Relaxed surfaces of CaScSb (I4/mmm)

Miller indices refer to the conventional cell with roughly a = 4.5 Å, c = 16.3 Å. A slab's termination, or an adsorbate's site, needn't be the most stable one. Unless it was free, the lattice is the bulk crystal's, which may come from another functional.

A (001) slab (4 Ca, 4 Sb and 4 Sc atoms, net moment 3 μB), relaxed in r2SCAN:
12
Lattice="4.5247 0 0 0 4.5247 0 0 0 28.684" pbc="T T F"
Ca 0 0 7.584
Sb 2.262 2.262 8.165
Sc 2.262 0 10.276
Sc 0 2.262 10.276
Sb 2.262 2.262 12.373
Ca 0 0 13.066
Ca 2.262 2.262 15.618
Sb 0 0 16.311
Sc 2.262 0 18.408
Sc 0 2.262 18.408
Sb 0 0 20.519
Ca 2.262 2.262 21.1

A (001) slab with O added as an adsorbate (8 Ca, 1 O, 8 Sb and 8 Sc atoms, net moment 4.8 μB), relaxed in r2SCAN with the first 12 atoms held:
25
Lattice="4.5247 4.5247 0 -4.5247 4.5247 0 0 0 28.684" pbc="T T F"
Ca 0 0 6.334
Ca 0 4.525 6.334
Sb -2.262 2.262 6.915
Sb 2.262 2.262 6.915
Sc 0 2.262 9.026
Sc -2.262 4.525 9.026
Sc 2.262 4.525 9.026
Sc 0 6.787 9.026
Sb -2.262 2.262 11.123
Sb 2.262 2.262 11.123
Ca 0 0 11.816
Ca 0 4.525 11.816
Ca -2.262 2.268 14.394
Ca -2.262 6.781 14.394
Sb -4.523 4.525 15.041
Sb -0.002 4.525 15.041
Sc 2.262 4.525 17.147
Sc 0 2.262 17.24
Sc -2.262 4.525 17.184
Sc 0 6.787 17.24
Sb 0.12 4.525 19.12
Sb 4.404 4.525 19.12
Ca -2.262 2.768 20.496
Ca -2.262 6.281 20.496
O -2.262 4.525 21.49

A (001) slab (8 Ca, 8 Sb and 8 Sc atoms, net moment 5.7 μB), relaxed in r2SCAN with the first 12 atoms held:
24
Lattice="4.5247 4.5247 0 -4.5247 4.5247 0 0 0 28.684" pbc="T T F"
Ca 0 0 6.334
Ca 0 4.525 6.334
Sb -2.262 2.262 6.915
Sb 2.262 2.262 6.915
Sc 0 2.262 9.026
Sc -2.262 4.525 9.026
Sc 2.262 4.525 9.026
Sc 0 6.787 9.026
Sb -2.262 2.262 11.123
Sb 2.262 2.262 11.123
Ca 0 0 11.816
Ca 0 4.525 11.816
Ca -2.262 2.262 14.375
Ca 2.262 2.262 14.375
Sb 0 0 15.072
Sb 0 4.525 15.072
Sc 0 2.262 17.17
Sc -2.262 4.525 17.169
Sc 2.262 4.525 17.17
Sc 0 6.787 17.17
Sb 0 0 19.281
Sb 0 4.525 19.281
Ca -2.262 2.262 19.863
Ca 2.262 2.262 19.863
